Relaxed structures from a DFT study of the aqueous cleavage of the Si-N bond of Si(OH)3-NH2 (a cluster model of silicon nitride) by water (helped by H2PO4⁻); 3 further explicit waters

They can include metastable forms and fragments. Learned potentials proposed many of the starting structures.

The reactants' complex (15 H, 1 N, 11 O, 1 P and 1 Si atoms, charge -1, singlet), relaxed in B3LYP-D4 in a continuum of water:
29
pbc="F F F"
O -1.284 -0.465 2.78
Si -0.778 0.35 1.478
O -1.236 -0.297 0.069
O -1.172 1.908 1.662
N 1.043 0.278 1.439
O 1.433 -2.491 0.581
O 1.616 1.247 -1.018
P 1.371 0.183 -2.102
O 2.6 -0.219 -2.873
O 0.367 0.847 -3.197
O 0.602 -1.018 -1.494
O -0.27 3.133 -0.54
O -0.533 -3.016 2.433
O -2.028 1.438 -1.978
H -1.095 -1.446 2.746
H -0.505 -0.63 -0.597
H -0.885 2.49 0.897
H 1.389 0.71 0.525
H 1.395 -0.697 1.434
H 1.218 -2.044 -0.283
H 2.218 -3.036 0.423
H 1.487 0.769 2.224
H -0.519 1.074 -2.819
H 0.472 2.506 -0.762
H -0.985 2.848 -1.143
H 0.164 -2.938 1.737
H -1.227 -3.564 2.036
H -2.876 1.288 -2.42
H -1.982 0.794 -1.237

The products' complex (15 H, 1 N, 11 O, 1 P and 1 Si atoms, charge -1, singlet), relaxed in B3LYP-D4 in a continuum of water:
29
pbc="F F F"
O -2.117 -0.22 -0.712
Si -1.942 -1.252 -1.977
O -1.115 -2.581 -1.498
O -1.267 -0.495 -3.252
N 2.425 0.578 2.186
O -3.409 -1.743 -2.527
O -0.168 1.503 -0.437
P 1.138 1.167 -1.172
O 2.083 2.498 -1.087
O 1.977 0.119 -0.444
O 0.897 0.85 -2.639
O 0.664 -2.098 0.459
O -0.234 1.497 2.218
O -1.463 -0.993 1.931
H -1.396 0.48 -0.609
H -0.425 -2.452 -0.788
H -0.431 0.034 -3.057
H 1.507 0.983 2.467
H 2.356 0.384 1.142
H 3.179 1.243 2.38
H -3.888 -2.411 -2.016
H 1.68 3.273 -1.512
H -0.218 1.592 1.22
H 1.148 -1.301 0.122
H 0.005 -1.737 1.095
H -0.639 2.306 2.564
H 2.6 -0.291 2.7
H -1.092 -0.12 2.191
H -1.855 -0.812 1.049

An intermediate (15 H, 1 N, 11 O, 1 P and 1 Si atoms, charge -1, singlet), relaxed in B3LYP-D4 in a continuum of water:
29
pbc="F F F"
O 2.131 -0.059 0.842
Si 1.253 0.76 -0.31
O 1.34 0.247 -1.9
O 0.599 2.252 0.05
N 2.919 1.761 -0.692
O -2.181 2.333 0.634
O -2.137 0.596 -1.437
P -1.432 -0.691 -0.767
O -0.244 -0.113 0.075
O -2.394 -1.378 0.168
O -0.899 -1.508 -1.926
O 0.87 -3.363 -1.02
O 1.141 -2.551 1.604
O -3.066 0.288 2.188
H 1.706 -0.878 1.184
H 0.661 -0.415 -2.145
H -0.348 2.251 0.301
H 3.257 2.27 0.13
H 2.789 2.452 -1.436
H -2.726 3.131 0.701
H -2.532 1.693 1.308
H 3.676 1.139 -0.99
H -2.829 -0.388 1.495
H 0.23 -2.705 -1.401
H 1.712 -3.173 -1.461
H 0.241 -2.482 1.955
H -2.275 1.321 -0.771
H -2.487 0.094 2.94
H 1.023 -2.882 0.679

An intermediate (15 H, 1 N, 11 O, 1 P and 1 Si atoms, charge -1, singlet), relaxed in B3LYP-D4 in a continuum of water:
29
pbc="F F F"
O 0.076 -0.6 -1.092
Si 1.26 -0.788 0.075
O 0.809 -0.964 1.693
O 2.802 -1.22 -0.418
N 0.859 -2.724 -0.054
O -2.508 -0.925 -0.14
O -0.516 2.377 0.833
P -1.482 2.548 -0.436
O -2.795 1.711 -0.064
O -1.896 3.979 -0.549
O -0.8 1.907 -1.633
O 1.597 0.905 0.308
O 1.834 2.338 -2.078
O -1.721 -1.826 2.358
H -0.167 0.332 -1.329
H 0.922 -0.153 2.211
H 3.432 -0.485 -0.43
H -0.112 -2.936 0.196
H 1.453 -3.285 0.562
H -1.709 -2.79 2.454
H -2.345 -1.279 0.767
H 1.002 -3.075 -1.005
H -1.616 -0.946 -0.556
H 0.298 1.801 0.665
H 1.878 1.391 -0.499
H 2.063 3.273 -1.966
H 0.847 2.298 -1.988
H -2.684 0.71 -0.065
H -0.783 -1.576 2.178

An intermediate (15 H, 1 N, 11 O, 1 P and 1 Si atoms, charge -1, singlet), relaxed in B3LYP-D4 in a continuum of water:
29
pbc="F F F"
O -0.496 -1.105 -0.829
Si 0.924 -1.337 -0.003
O 0.897 -1.169 1.635
O 2.284 -1.909 -0.773
N 0.412 -3.201 0.224
O 0.107 1.159 2.801
O -0.095 2.207 0.366
P -1.302 2.337 -0.603
O -2.62 1.929 0.249
O -1.541 3.75 -1.062
O -1.152 1.305 -1.734
O 1.5 0.417 -0.272
O 1.281 1.099 -2.829
O -2.584 -0.69 0.98
H -0.704 -0.198 -1.205
H 0.736 -0.286 2.053
H 2.945 -1.254 -1.038
H 1.091 -3.724 0.785
H 0.328 -3.693 -0.671
H -2.204 -0.775 1.868
H -0.049 1.654 1.952
H -0.492 -3.29 0.697
H 0.761 1.684 3.285
H 0.831 1.187 0.048
H 1.629 0.647 -1.238
H 1.651 1.962 -3.068
H 0.34 1.28 -2.547
H -2.616 0.983 0.556
H -1.862 -0.969 0.372
